Relaxed structures from a DFT study of Se on Si's site at the stacking fault on (0001) in TaSi2 (P6222)

They can include metastable forms and reference structures, such as a clean host or a free molecule. Learned potentials proposed many of the starting structures, and made any amorphous part.

A guest at one site (SeSi95Ta48), relaxed in r2SCAN:
144
Lattice="9.5525 0 0 -4.7762 8.2727 0 -1.1941 2.0682 26.3505" pbc="T T T"
Si 1.134 0.655 1.037
Si 5.911 0.656 1.038
Ta -1.195 2.069 1.037
Ta 3.582 2.069 1.037
Si 1.252 3.482 1.037
Si 6.029 3.482 1.037
Si -1.254 4.792 1.037
Si 3.523 4.792 1.036
Ta -3.583 6.205 1.038
Ta 1.193 6.206 1.038
Si -1.135 7.618 1.037
Si 3.641 7.619 1.037
Si -0.004 1.308 3.221
Si 4.774 1.31 3.223
Si 2.387 2.825 3.22
Si 7.162 2.825 3.223
Ta -0.002 4.136 3.222
Ta 4.774 4.136 3.223
Si -2.391 5.446 3.223
Si 2.389 5.448 3.218
Si -0.002 6.962 3.222
Si 4.775 6.962 3.223
Ta -2.39 8.272 3.222
Ta 2.386 8.271 3.223
Si 3.639 0.651 5.405
Si 8.415 0.654 5.41
Ta 1.191 2.065 5.4
Ta 5.967 2.068 5.407
Si -1.259 3.481 5.407
Si 3.52 3.481 5.407
Si 1.252 4.801 5.398
Si 6.026 4.791 5.41
Ta -1.197 6.204 5.406
Ta 3.58 6.205 5.407
Si -3.643 7.615 5.408
Si 1.133 7.617 5.409
Si 1.126 0.66 7.586
Si 5.913 0.656 7.59
Ta 3.581 2.063 7.588
Ta 8.348 2.069 7.595
Si 1.216 3.488 7.554
Si 6.025 3.475 7.597
Si -1.261 4.795 7.591
Si 3.529 4.798 7.589
Ta 1.189 6.203 7.6
Ta 5.962 6.206 7.6
Si -1.142 7.614 7.591
Si 3.635 7.613 7.595
Si 2.297 2.824 9.659
Si -0.018 1.278 9.787
Si 4.785 1.267 9.775
Si 7.162 2.851 9.785
Ta -0.003 4.13 9.794
Ta 4.771 4.13 9.806
Si -2.386 5.427 9.773
Si 2.377 5.425 9.774
Si -0.006 6.988 9.78
Si 4.771 6.99 9.781
Ta -2.395 8.29 9.794
Ta 2.388 8.274 9.799
Ta 1.205 2.069 11.934
Ta 5.968 2.071 11.937
Ta -1.198 6.205 11.936
Ta 3.578 6.197 11.933
Si -1.204 3.335 11.984
Se 3.562 3.322 11.961
Si 1.149 4.975 11.994
Si 6.026 4.969 11.976
Si -3.602 7.486 11.984
Si 1.191 7.486 11.986
Si -1.183 8.946 11.984
Si 3.588 9.066 11.989
Si 2.377 1.343 14.235
Si 7.176 1.356 14.234
Si 0.004 2.778 14.229
Ta 2.405 4.127 14.189
Ta 7.163 4.128 14.206
Si 0 5.499 14.233
Si 4.779 5.499 14.236
Si -2.389 6.916 14.227
Si 2.395 6.913 14.229
Ta -4.775 8.274 14.198
Ta 0.01 8.288 14.202
Si 4.829 2.766 14.329
Si -3.605 7.511 16.448
Ta 1.2 2.077 16.492
Ta 5.989 2.062 16.517
Si -1.211 3.374 16.452
Si 3.557 3.384 16.466
Si 1.221 4.901 16.46
Si 6 4.902 16.453
Ta -1.19 6.208 16.489
Ta 3.583 6.204 16.493
Si 1.177 7.514 16.452
Si -1.164 9.036 16.451
Si 3.617 9.036 16.451
Ta 0.005 4.14 18.646
Ta 4.783 4.138 18.648
Si -2.449 5.552 18.648
Si 2.324 5.552 18.65
Si 0.073 6.863 18.647
Si 4.85 6.862 18.647
Ta -2.384 8.275 18.642
Ta 2.393 8.274 18.647
Si -4.837 9.688 18.647
Si 2.459 2.723 18.653
Si 7.245 2.726 18.658
Si -0.067 9.687 18.655
Si -0.051 2.723 20.832
Si 4.724 2.724 20.833
Ta -2.384 4.14 20.835
Ta 2.391 4.138 20.834
Si 0.06 5.555 20.831
Si 4.836 5.554 20.832
Si -2.44 6.861 20.83
Si 2.336 6.86 20.832
Ta -4.773 8.275 20.833
Ta 0.004 8.274 20.834
Si -2.33 9.688 20.832
Si 2.448 9.688 20.833
Ta 1.196 2.069 23.021
Ta 5.972 2.069 23.022
Si -1.191 3.379 23.018
Si 3.584 3.38 23.018
Si 1.195 4.896 23.018
Si 5.972 4.896 23.018
Ta -1.192 6.206 23.021
Ta 3.585 6.206 23.021
Si -3.58 7.516 23.017
Si 1.197 7.516 23.018
Si -1.192 9.032 23.018
Si 3.585 9.032 23.018
Si 2.449 2.725 25.204
Si 7.225 2.725 25.204
Ta 0 4.138 25.203
Ta 4.777 4.138 25.203
Si -2.446 5.55 25.204
Si 2.33 5.55 25.204
Si 0.06 6.862 25.204
Si 4.837 6.862 25.204
Ta -2.387 8.274 25.203
Ta 2.389 8.274 25.203
Si -4.834 9.686 25.204
Si -0.058 9.686 25.204

A guest at one site (SeSi95Ta48), relaxed in r2SCAN:
144
Lattice="9.5525 0 0 -4.7762 8.2727 0 -1.1941 2.0682 26.3505" pbc="T T T"
Si 1.134 0.655 1.039
Si 5.911 0.655 1.039
Ta 3.582 2.068 1.038
Ta 8.357 2.068 1.038
Si 1.253 3.481 1.039
Si 6.029 3.481 1.039
Si -1.253 4.791 1.039
Si 3.523 4.791 1.039
Ta 1.193 6.204 1.039
Ta 5.969 6.204 1.039
Si -1.136 7.617 1.039
Si 3.641 7.617 1.039
Si -0.002 1.309 3.223
Si 4.775 1.309 3.223
Si 2.388 2.825 3.223
Si 7.165 2.825 3.223
Ta -0.001 4.134 3.224
Ta 4.775 4.134 3.224
Si -2.39 5.445 3.224
Si 2.387 5.445 3.224
Si -0.001 6.961 3.223
Si 4.776 6.961 3.224
Ta -2.389 8.271 3.224
Ta 2.387 8.271 3.223
Si 3.64 0.653 5.409
Si 8.416 0.653 5.41
Ta 1.193 2.067 5.405
Ta 5.97 2.067 5.405
Si -1.253 3.48 5.411
Si 3.523 3.48 5.41
Si 1.252 4.789 5.41
Si 6.028 4.79 5.411
Ta -1.195 6.203 5.405
Ta 3.581 6.202 5.406
Si -3.641 7.615 5.41
Si 1.135 7.614 5.407
Si 1.128 0.658 7.588
Si 5.917 0.653 7.583
Ta 3.581 2.066 7.596
Ta 8.356 2.067 7.597
Si 1.252 3.476 7.592
Si 6.029 3.477 7.593
Si -1.252 4.793 7.593
Si 3.524 4.792 7.595
Ta -3.583 6.204 7.6
Ta 1.196 6.201 7.598
Si -1.131 7.61 7.589
Si 3.641 7.612 7.592
Si 0.002 1.284 9.78
Si 4.796 1.29 9.753
Si 2.376 2.841 9.775
Si 7.163 2.849 9.779
Ta 0.003 4.134 9.794
Ta 4.776 4.13 9.799
Si -2.384 5.422 9.779
Si 2.389 5.417 9.781
Si 0.001 6.982 9.775
Si 4.767 6.985 9.777
Ta -2.393 8.267 9.774
Ta 2.39 8.271 9.789
Ta 1.192 2.064 11.941
Ta 5.97 2.058 11.936
Ta -1.194 6.216 11.934
Ta 3.576 6.204 11.941
Si -1.123 9.028 11.879
Si -1.207 3.347 11.974
Si 3.57 3.351 11.974
Si 1.204 4.93 11.982
Si 5.983 4.933 11.977
Si -3.602 7.467 11.967
Si 1.186 7.483 11.983
Si 3.59 9.064 11.979
Si 7.156 1.346 14.221
Se 2.356 1.37 14.229
Si -0.082 2.834 14.226
Si 4.857 2.85 14.221
Ta 2.382 4.121 14.206
Ta 7.158 4.142 14.205
Si 0.006 5.517 14.221
Si 4.767 5.508 14.221
Si -2.405 6.82 14.222
Si 2.373 6.92 14.222
Ta -4.754 8.289 14.205
Ta -0.01 8.283 14.207
Si 1.215 4.904 16.45
Si 1.182 7.51 16.446
Ta 1.19 2.075 16.486
Ta 5.971 2.062 16.487
Si -1.222 3.379 16.458
Si 3.56 3.391 16.459
Si 5.997 4.91 16.454
Ta -1.191 6.223 16.49
Ta 3.578 6.209 16.482
Si -3.618 7.495 16.467
Si 3.604 9.039 16.452
Si -1.099 8.995 16.556
Si 2.45 2.723 18.649
Si 7.235 2.725 18.648
Ta 0.005 4.136 18.644
Ta 4.776 4.135 18.639
Si -2.451 5.55 18.649
Si 2.32 5.552 18.644
Ta 2.391 8.276 18.648
Si -4.846 9.686 18.644
Si 0.073 6.857 18.651
Si 4.836 6.858 18.65
Ta -2.394 8.271 18.659
Si -0.048 9.697 18.673
Si -0.057 2.723 20.833
Si 4.72 2.731 20.84
Ta -2.388 4.137 20.834
Ta 2.388 4.138 20.831
Si 0.055 5.55 20.833
Si 4.832 5.552 20.831
Si -2.446 6.856 20.837
Si 2.331 6.858 20.831
Ta -4.777 8.274 20.831
Ta -0.001 8.272 20.835
Si -2.33 9.691 20.836
Si 2.446 9.69 20.834
Ta 1.193 2.069 23.023
Ta 5.97 2.069 23.023
Si -1.195 3.379 23.019
Si 3.579 3.381 23.021
Si 1.193 4.895 23.018
Si 5.97 4.896 23.019
Ta -1.194 6.205 23.023
Ta 3.582 6.204 23.021
Si -3.584 7.516 23.018
Si 1.195 7.515 23.019
Si -1.194 9.031 23.02
Si 3.582 9.031 23.019
Si 2.446 2.724 25.206
Si 7.223 2.724 25.205
Ta -0.001 4.137 25.204
Ta 4.775 4.137 25.205
Si -2.448 5.549 25.205
Si 2.329 5.549 25.205
Si 0.059 6.86 25.205
Si 4.834 6.86 25.205
Ta -2.39 8.273 25.204
Ta 2.387 8.273 25.205
Si -4.836 9.686 25.205
Si -0.06 9.685 25.206

A guest at one site (SeSi95Ta48), relaxed in r2SCAN:
144
Lattice="9.5525 0 0 -4.7762 8.2727 0 -1.1941 2.0682 26.3505" pbc="T T T"
Si 1.138 0.657 1.034
Si 5.914 0.656 1.036
Ta -1.192 2.07 1.036
Ta 3.584 2.07 1.035
Si 1.254 3.483 1.036
Si 6.032 3.483 1.036
Si -1.25 4.792 1.036
Si 3.526 4.792 1.036
Ta -3.58 6.205 1.035
Ta 1.197 6.206 1.036
Si -1.131 7.619 1.035
Si 3.641 7.621 1.033
Si 0.002 1.31 3.218
Si 4.781 1.314 3.22
Si 2.393 2.829 3.216
Si 7.167 2.826 3.222
Ta 0.002 4.136 3.226
Ta 4.78 4.137 3.223
Si -2.384 5.445 3.219
Si 2.389 5.447 3.221
Si 0.004 6.964 3.222
Si 4.771 6.96 3.21
Ta -2.383 8.275 3.219
Ta 2.391 8.273 3.225
Si 3.648 0.654 5.404
Si 8.414 0.664 5.41
Ta 1.198 2.077 5.394
Ta 5.974 2.065 5.408
Si -1.248 3.477 5.416
Si 3.526 3.478 5.408
Si 1.256 4.798 5.41
Si 6.033 4.791 5.407
Ta -1.19 6.2 5.403
Ta 3.588 6.206 5.408
Si -3.633 7.592 5.376
Si 1.138 7.618 5.413
Si 1.221 0.61 7.477
Si 5.911 0.661 7.601
Ta -1.189 2.065 7.622
Ta 3.577 2.062 7.6
Si 1.259 3.488 7.591
Si 6.022 3.478 7.586
Si -1.25 4.797 7.594
Si 3.522 4.793 7.594
Ta -3.574 6.21 7.6
Ta 1.194 6.207 7.607
Si -1.119 7.605 7.599
Si 3.629 7.596 7.584
Se -0.009 1.24 9.792
Si 4.774 1.275 9.787
Si 2.43 2.897 9.793
Si 7.113 2.896 9.781
Ta -0.003 4.145 9.8
Ta 4.773 4.135 9.798
Si -2.382 5.43 9.784
Si 2.381 5.429 9.787
Si 4.773 6.872 9.787
Si 0 6.988 9.788
Ta -2.394 8.273 9.8
Ta 2.4 8.272 9.799
Ta 1.188 2.061 11.918
Ta 5.965 2.063 11.94
Ta -1.197 6.206 11.933
Ta 3.574 6.221 11.941
Si -1.215 3.346 11.99
Si 3.571 3.347 11.997
Si 1.202 4.935 11.989
Si 5.975 4.933 11.988
Si -3.591 7.465 11.999
Si 1.167 7.477 11.986
Si -1.184 9.067 11.986
Si 3.512 9.043 12.119
Si 2.381 1.357 14.222
Si 0.013 2.785 14.228
Si 4.77 2.779 14.229
Ta 2.384 4.138 14.206
Ta 7.164 4.135 14.202
Si -0.004 5.492 14.225
Si 4.773 5.494 14.228
Si -2.387 6.917 14.23
Si 2.377 6.911 14.236
Ta -0.007 8.272 14.212
Ta 4.778 8.266 14.225
Si 7.138 1.361 14.259
Si -1.217 3.375 16.446
Si 3.555 3.376 16.446
Si 1.217 4.903 16.447
Si 5.995 4.902 16.446
Si -1.173 9.042 16.447
Ta 1.193 2.07 16.49
Ta 5.967 2.072 16.496
Ta -1.194 6.205 16.492
Ta 3.582 6.208 16.492
Si -3.605 7.506 16.452
Si 1.165 7.507 16.451
Si 3.608 9.038 16.453
Si 2.456 2.728 18.644
Si 7.233 2.728 18.646
Ta -0.002 4.139 18.64
Ta 4.775 4.138 18.639
Si -2.457 5.549 18.644
Si 2.319 5.549 18.644
Si 0.067 6.863 18.645
Si 4.844 6.863 18.645
Ta -2.39 8.275 18.641
Ta 2.387 8.275 18.64
Si -4.843 9.687 18.645
Si -0.071 9.685 18.645
Si -0.056 2.724 20.827
Si 4.721 2.724 20.827
Ta -2.387 4.139 20.831
Ta 2.389 4.139 20.83
Si 0.057 5.554 20.827
Si 4.833 5.553 20.827
Si -2.443 6.86 20.827
Si 2.333 6.86 20.827
Ta -4.776 8.275 20.83
Ta 0 8.275 20.831
Si -2.331 9.69 20.827
Si 2.445 9.69 20.827
Ta 1.195 2.071 23.018
Ta 5.971 2.07 23.018
Si -1.193 3.381 23.015
Si 3.583 3.381 23.015
Si 1.195 4.897 23.015
Si 5.971 4.897 23.015
Ta -1.193 6.207 23.018
Ta 3.583 6.207 23.018
Si -3.581 7.517 23.015
Si 1.195 7.517 23.015
Si -1.193 9.033 23.015
Si 3.583 9.033 23.015
Si 2.449 2.726 25.201
Si 7.225 2.727 25.2
Ta 0.001 4.139 25.201
Ta 4.778 4.138 25.201
Si -2.446 5.55 25.201
Si 2.331 5.55 25.201
Si 0.061 6.862 25.201
Si 4.837 6.862 25.201
Ta -2.387 8.275 25.201
Ta 2.389 8.275 25.201
Si -4.834 9.687 25.201
Si -0.058 9.687 25.201

A guest at one site (SeSi95Ta48), relaxed in r2SCAN:
144
Lattice="9.5525 0 0 -4.7762 8.2727 0 -1.1941 2.0682 26.3505" pbc="T T T"
Si 5.9 0.586 1.033
Si 1.131 0.653 1.039
Ta 3.575 2.065 1.039
Ta 8.35 2.075 1.04
Si 1.248 3.469 1.042
Se 6.047 3.493 1.039
Si 3.457 4.818 1.045
Si -1.149 4.852 1.039
Ta 1.189 6.203 1.039
Ta 5.971 6.195 1.037
Si -1.148 7.62 1.036
Si 3.646 7.621 1.039
Si 0.011 1.301 3.227
Si 4.766 1.295 3.237
Si 2.39 2.82 3.231
Ta -0.002 4.121 3.233
Ta 4.777 4.134 3.213
Si -2.384 5.462 3.237
Si 2.378 5.452 3.24
Si 0.003 6.962 3.23
Si 4.776 6.96 3.224
Ta -2.39 8.272 3.222
Ta 2.391 8.281 3.232
Si 7.251 2.778 3.345
Si 3.634 0.646 5.42
Si 8.42 0.649 5.425
Ta 1.198 2.066 5.417
Ta 5.964 2.061 5.425
Si 3.526 3.479 5.412
Si 1.254 4.787 5.422
Si 6.02 4.787 5.418
Ta -1.194 6.198 5.412
Ta 3.586 6.203 5.411
Si -3.64 7.615 5.415
Si 1.138 7.617 5.42
Si -1.229 3.489 5.454
Si 1.132 0.654 7.604
Si 5.909 0.653 7.609
Ta 3.582 2.066 7.603
Ta 8.357 2.062 7.611
Si 1.255 3.473 7.607
Si 6.03 3.474 7.607
Si -1.256 4.801 7.616
Si 3.522 4.794 7.603
Ta 1.192 6.2 7.606
Ta 5.969 6.201 7.604
Si -1.136 7.61 7.605
Si 3.64 7.606 7.606
Si 0 1.282 9.787
Si 4.774 1.285 9.786
Si 2.387 2.846 9.787
Si 7.162 2.846 9.789
Ta 0 4.133 9.803
Ta 4.775 4.134 9.801
Si -2.392 5.421 9.79
Si 2.387 5.42 9.786
Si -0.002 6.983 9.788
Si 4.774 6.983 9.787
Ta -2.389 8.269 9.802
Ta 2.387 8.269 9.802
Ta 1.192 2.064 11.938
Ta 5.968 2.063 11.938
Ta -1.197 6.2 11.938
Ta 3.58 6.2 11.938
Si -1.207 3.339 11.991
Si 3.569 3.339 11.991
Si 1.204 4.927 11.991
Si 5.979 4.926 11.991
Si -3.595 7.475 11.99
Si 1.181 7.476 11.991
Si -1.184 9.063 11.99
Si 3.592 9.063 11.991
Si 2.389 1.351 14.223
Si 7.165 1.351 14.223
Si -0.002 2.781 14.223
Si 4.774 2.781 14.223
Ta 2.387 4.134 14.206
Ta 7.164 4.135 14.206
Si 0.001 5.488 14.223
Si 4.776 5.488 14.222
Si -2.391 6.917 14.223
Si 2.386 6.917 14.223
Ta 0 8.271 14.206
Ta 4.776 8.271 14.206
Si -1.218 3.37 16.441
Si 3.558 3.371 16.441
Si 1.218 4.903 16.44
Si 5.993 4.903 16.439
Si -3.607 7.507 16.44
Si 1.17 7.506 16.441
Si -1.17 9.04 16.44
Si 3.606 9.04 16.44
Ta 1.194 2.069 16.488
Ta 5.97 2.069 16.488
Ta -1.194 6.205 16.488
Ta 3.582 6.205 16.488
Si 2.456 2.729 18.638
Si 7.232 2.728 18.638
Ta -0.002 4.139 18.634
Ta 4.775 4.138 18.635
Si -2.458 5.545 18.635
Si 2.319 5.547 18.638
Si 0.068 6.865 18.637
Si 4.843 6.864 18.637
Ta -2.39 8.275 18.633
Ta 2.386 8.275 18.633
Si -4.847 9.686 18.637
Si -0.07 9.685 18.638
Si -0.059 2.723 20.821
Si 4.72 2.723 20.822
Ta -2.39 4.139 20.827
Ta 2.388 4.139 20.828
Si 0.055 5.554 20.82
Si 4.832 5.555 20.818
Si -2.439 6.854 20.81
Si 2.327 6.86 20.816
Ta -0.002 8.275 20.825
Ta 4.772 8.277 20.82
Si -2.332 9.694 20.819
Si 2.44 9.692 20.819
Ta 1.196 2.075 23.011
Ta 5.972 2.074 23.017
Si -1.195 3.382 23.014
Si 3.583 3.384 23.017
Si 1.185 4.894 23.01
Si 5.964 4.89 23.011
Ta -1.198 6.209 23.016
Ta 3.574 6.204 23.003
Si -3.562 7.534 22.975
Si 1.196 7.519 23.009
Si -1.196 9.035 23.007
Si 3.58 9.038 23.004
Si 4.838 6.96 25.083
Si 2.444 2.729 25.198
Si 7.222 2.726 25.205
Ta -0.001 4.137 25.206
Ta 4.776 4.14 25.216
Si -2.43 5.547 25.192
Si 2.312 5.55 25.192
Si 0.061 6.864 25.199
Ta -2.402 8.28 25.196
Ta 2.397 8.273 25.196
Si -4.837 9.701 25.202
Si -0.059 9.676 25.19

A guest at one site (SeSi95Ta48), relaxed in r2SCAN:
144
Lattice="9.5525 0 0 -4.7762 8.2727 0 -1.1941 2.0682 26.3505" pbc="T T T"
Si 1.137 0.656 1.036
Si 5.915 0.659 1.044
Ta -1.194 2.068 1.035
Ta 3.582 2.072 1.026
Si 1.237 3.479 1.05
Si 6.046 3.482 1.049
Si -1.255 4.794 1.043
Ta 1.207 6.211 1.045
Ta 5.96 6.204 1.044
Si 3.643 7.633 1.039
Si -1.136 7.608 1.052
Si 3.52 4.889 1.159
Si 0 1.313 3.227
Si 4.775 1.315 3.224
Si 2.395 2.82 3.23
Si 7.174 2.824 3.231
Ta 0.004 4.14 3.228
Ta 4.784 4.135 3.242
Si -2.391 5.45 3.232
Si 0.002 6.966 3.234
Si 4.779 6.968 3.236
Ta -2.39 8.278 3.227
Ta 2.386 8.278 3.234
Si 2.368 5.465 3.265
Si 3.641 0.655 5.417
Si 8.42 0.655 5.418
Ta 1.196 2.07 5.412
Ta 5.97 2.07 5.41
Si -1.251 3.483 5.419
Si 3.524 3.484 5.421
Si 1.247 4.786 5.429
Si 6.033 4.793 5.423
Ta -1.192 6.206 5.413
Ta 3.586 6.208 5.418
Si -3.636 7.62 5.42
Si 1.136 7.622 5.421
Si 1.135 0.66 7.602
Si 5.912 0.661 7.602
Ta -1.193 2.069 7.605
Ta 3.583 2.069 7.605
Si 1.255 3.474 7.606
Si 6.03 3.477 7.603
Si -1.253 4.796 7.603
Si 3.524 4.796 7.604
Ta -3.581 6.205 7.607
Ta 1.195 6.206 7.607
Si -1.133 7.614 7.603
Si 3.644 7.615 7.604
Si 0.001 1.286 9.785
Si 4.777 1.286 9.785
Si 2.388 2.848 9.787
Si 7.164 2.849 9.786
Ta 0.001 4.136 9.8
Ta 4.777 4.135 9.8
Si -2.387 5.423 9.785
Si 2.39 5.422 9.785
Si -0.001 6.985 9.786
Si 4.776 6.985 9.787
Ta -2.387 8.272 9.799
Ta 2.389 8.272 9.799
Ta 1.194 2.064 11.937
Ta 5.971 2.065 11.937
Ta -1.194 6.201 11.937
Ta 3.582 6.201 11.937
Si -1.204 3.34 11.989
Si 3.573 3.34 11.99
Si 1.206 4.927 11.989
Si 5.982 4.927 11.989
Si -3.592 7.477 11.988
Si 1.184 7.476 11.989
Si -1.182 9.063 11.988
Si 3.594 9.063 11.989
Si 2.39 1.351 14.221
Si 7.167 1.351 14.221
Si 0.001 2.778 14.221
Si 4.777 2.779 14.221
Ta -2.387 4.133 14.205
Ta 2.39 4.133 14.205
Si 0.002 5.487 14.22
Si 4.779 5.487 14.221
Si -2.388 6.915 14.221
Si 2.389 6.915 14.22
Ta -4.775 8.269 14.205
Ta 0.002 8.27 14.205
Si -1.217 3.367 16.439
Si 3.561 3.369 16.44
Si 1.22 4.9 16.437
Si 5.995 4.9 16.44
Si -3.604 7.504 16.441
Si 1.175 7.505 16.436
Si -1.169 9.037 16.439
Si 3.608 9.037 16.44
Ta 1.197 2.067 16.485
Ta 5.973 2.066 16.487
Ta -1.192 6.202 16.485
Ta 3.585 6.203 16.487
Si 2.459 2.721 18.632
Si 7.235 2.723 18.637
Ta 0.001 4.131 18.629
Ta 4.776 4.136 18.637
Si -2.458 5.544 18.634
Si 2.32 5.545 18.634
Si 0.072 6.869 18.626
Si 4.846 6.862 18.638
Ta -2.387 8.27 18.634
Ta 2.389 8.27 18.635
Si -4.842 9.678 18.635
Si -0.067 9.681 18.636
Si -0.059 2.717 20.815
Si 4.727 2.714 20.82
Ta 2.394 4.13 20.813
Ta 7.16 4.135 20.822
Si 0.033 5.56 20.786
Si 4.83 5.551 20.827
Si -2.445 6.854 20.818
Si 2.341 6.855 20.821
Ta 0 8.268 20.827
Ta 4.773 8.273 20.828
Si -2.334 9.689 20.819
Si 2.444 9.687 20.824
Si 1.108 4.849 22.895
Ta 1.191 2.077 23.013
Ta 5.972 2.069 23.022
Si -1.206 3.37 23.014
Si 3.591 3.365 23.004
Si 5.969 4.89 23.01
Ta -1.192 6.191 23.012
Ta 3.581 6.202 23.031
Si -3.573 7.521 23.002
Si 1.189 7.531 23.004
Si -1.196 9.032 23.011
Si 3.582 9.03 23.017
Si 2.458 2.655 25.209
Si 7.227 2.723 25.203
Ta 0.008 4.144 25.2
Ta 4.782 4.134 25.202
Si -2.442 5.537 25.2
Se 2.311 5.56 25.203
Si -0.044 6.922 25.203
Si 4.901 6.888 25.196
Ta -2.385 8.272 25.202
Ta 2.387 8.263 25.205
Si -4.841 9.689 25.203
Si -0.046 9.688 25.206
